Relaxed crystal structures

WSi15N32 (R-3), relaxed in r2SCAN:
{"group": "R-3", "cell": {"a": 12.679, "c": 7.765}, "sites": [["W", "3a", 0, 0, 0], ["Si", "9e", 0.5, 0, 0], ["Si", "18f", 0.0004, 0.252, 0.9992], ["Si", "18f", 0.0835, 0.1681, 0.6638], ["N", "6c", 0, 0, 0.4045], ["N", "18f", 0.0008, 0.5004, 0.5955], ["N", "18f", 0.0205, 0.3848, 0.1351], ["N", "18f", 0.0207, 0.8774, 0.1449], ["N", "18f", 0.0322, 0.814, 0.4695], ["N", "18f", 0.053, 0.2018, 0.2016]]}

NiSi16N31 (R3), relaxed in r2SCAN:
{"group": "R3", "cell": {"a": 12.659, "c": 7.791}, "sites": [["Ni", "3a", 0, 0, 0], ["Si", "3a", 0, 0, 0.4121], ["Si", "9b", 0.0012, 0.251, 0.4149], ["Si", "9b", 0.0015, 0.7503, 0.4136], ["Si", "9b", 0.0891, 0.9103, 0.0892], ["Si", "9b", 0.1636, 0.0821, 0.7419], ["Si", "9b", 0.1668, 0.3338, 0.7464], ["N", "3a", 0, 0, 0.7757], ["N", "9b", 0.0191, 0.3844, 0.5485], ["N", "9b", 0.021, 0.8827, 0.5422], ["N", "9b", 0.0329, 0.8131, 0.8816], ["N", "9b", 0.0513, 0.6984, 0.6113], ["N", "9b", 0.0528, 0.2, 0.6095], ["N", "9b", 0.1371, 0.0208, 0.2822], ["N", "9b", 0.1467, 0.4484, 0.612], ["N", "9b", 0.1681, 0.3364, 0.1543], ["N", "9b", 0.1677, 0.3356, 0.3434], ["N", "9b", 0.1849, 0.7196, 0.8852]]}

NiSi16N31 (R3), relaxed in PBE0:
{"group": "R3", "cell": {"a": 12.603, "c": 7.754}, "sites": [["Ni", "3a", 0, 0, 0], ["Si", "3a", 0, 0, 0.4111], ["Si", "9b", 0.0013, 0.251, 0.4137], ["Si", "9b", 0.0016, 0.7503, 0.4124], ["Si", "9b", 0.0897, 0.9101, 0.0881], ["Si", "9b", 0.1633, 0.0819, 0.7409], ["Si", "9b", 0.1668, 0.3338, 0.7452], ["N", "3a", 0, 0, 0.7745], ["N", "9b", 0.0197, 0.3848, 0.5477], ["N", "9b", 0.0216, 0.8829, 0.5411], ["N", "9b", 0.0327, 0.8126, 0.8811], ["N", "9b", 0.0516, 0.698, 0.6099], ["N", "9b", 0.0532, 0.1997, 0.6078], ["N", "9b", 0.1374, 0.0214, 0.2803], ["N", "9b", 0.146, 0.4482, 0.6107], ["N", "9b", 0.1678, 0.3359, 0.3415], ["N", "9b", 0.1684, 0.3369, 0.1542], ["N", "9b", 0.1856, 0.7198, 0.8841]]}

CoSi15N32 (R-3), relaxed in r2SCAN:
{"group": "R-3", "cell": {"a": 12.572, "c": 7.702}, "sites": [["Co", "3a", 0, 0, 0], ["Si", "9e", 0.5, 0, 0], ["Si", "18f", 0.0001, 0.2501, 0.9997], ["Si", "18f", 0.0832, 0.1664, 0.6666], ["N", "6c", 0, 0, 0.4043], ["N", "18f", 0.0001, 0.5001, 0.5956], ["N", "18f", 0.0197, 0.6349, 0.1348], ["N", "18f", 0.0208, 0.1369, 0.1365], ["N", "18f", 0.0319, 0.2181, 0.4684], ["N", "18f", 0.052, 0.8529, 0.1989]]}

MnSi15N32 (R-3), relaxed in r2SCAN:
{"group": "R-3", "cell": {"a": 12.599, "c": 7.714}, "sites": [["Mn", "3a", 0, 0, 0], ["Si", "9e", 0.5, 0, 0], ["Si", "18f", 0, 0.2506, 0], ["Si", "18f", 0.0834, 0.1669, 0.666], ["N", "6c", 0, 0, 0.4042], ["N", "18f", 0.0002, 0.5001, 0.5956], ["N", "18f", 0.02, 0.3849, 0.1348], ["N", "18f", 0.0204, 0.8816, 0.1384], ["N", "18f", 0.032, 0.8139, 0.4686], ["N", "18f", 0.0521, 0.1996, 0.1995]]}

CrSi15N32 (R-3), relaxed in r2SCAN:
{"group": "R-3", "cell": {"a": 12.61, "c": 7.719}, "sites": [["Cr", "3a", 0, 0, 0], ["Si", "9e", 0.5, 0, 0], ["Si", "18f", 0.0001, 0.2508, 0.9997], ["Si", "18f", 0.0832, 0.167, 0.6657], ["N", "6c", 0, 0, 0.4043], ["N", "18f", 0.0004, 0.5002, 0.5956], ["N", "18f", 0.02, 0.3848, 0.1348], ["N", "18f", 0.0207, 0.8815, 0.1394], ["N", "18f", 0.032, 0.8139, 0.4689], ["N", "18f", 0.0524, 0.1999, 0.1997]]}

RuSi15N32 (R-3), relaxed in r2SCAN:
{"group": "R-3", "cell": {"a": 12.646, "c": 7.741}, "sites": [["Ru", "3a", 0, 0, 0], ["Si", "9e", 0.5, 0, 0], ["Si", "18f", 0.0002, 0.2514, 0.9997], ["Si", "18f", 0.0834, 0.1674, 0.6649], ["N", "6c", 0, 0, 0.4043], ["N", "18f", 0.0005, 0.5003, 0.5955], ["N", "18f", 0.0203, 0.3848, 0.135], ["N", "18f", 0.0209, 0.879, 0.1421], ["N", "18f", 0.0321, 0.814, 0.4691], ["N", "18f", 0.0528, 0.2009, 0.2008]]}

VSi15N32 (R-3), relaxed in r2SCAN:
{"group": "R-3", "cell": {"a": 12.624, "c": 7.728}, "sites": [["V", "3a", 0, 0, 0], ["Si", "9e", 0.5, 0, 0], ["Si", "18f", 0.0001, 0.251, 0.9996], ["Si", "18f", 0.0833, 0.1673, 0.6654], ["N", "6c", 0, 0, 0.4044], ["N", "18f", 0.0005, 0.5003, 0.5955], ["N", "18f", 0.0202, 0.3848, 0.1349], ["N", "18f", 0.0204, 0.8804, 0.1406], ["N", "18f", 0.0321, 0.814, 0.469], ["N", "18f", 0.0524, 0.2002, 0.2001]]}
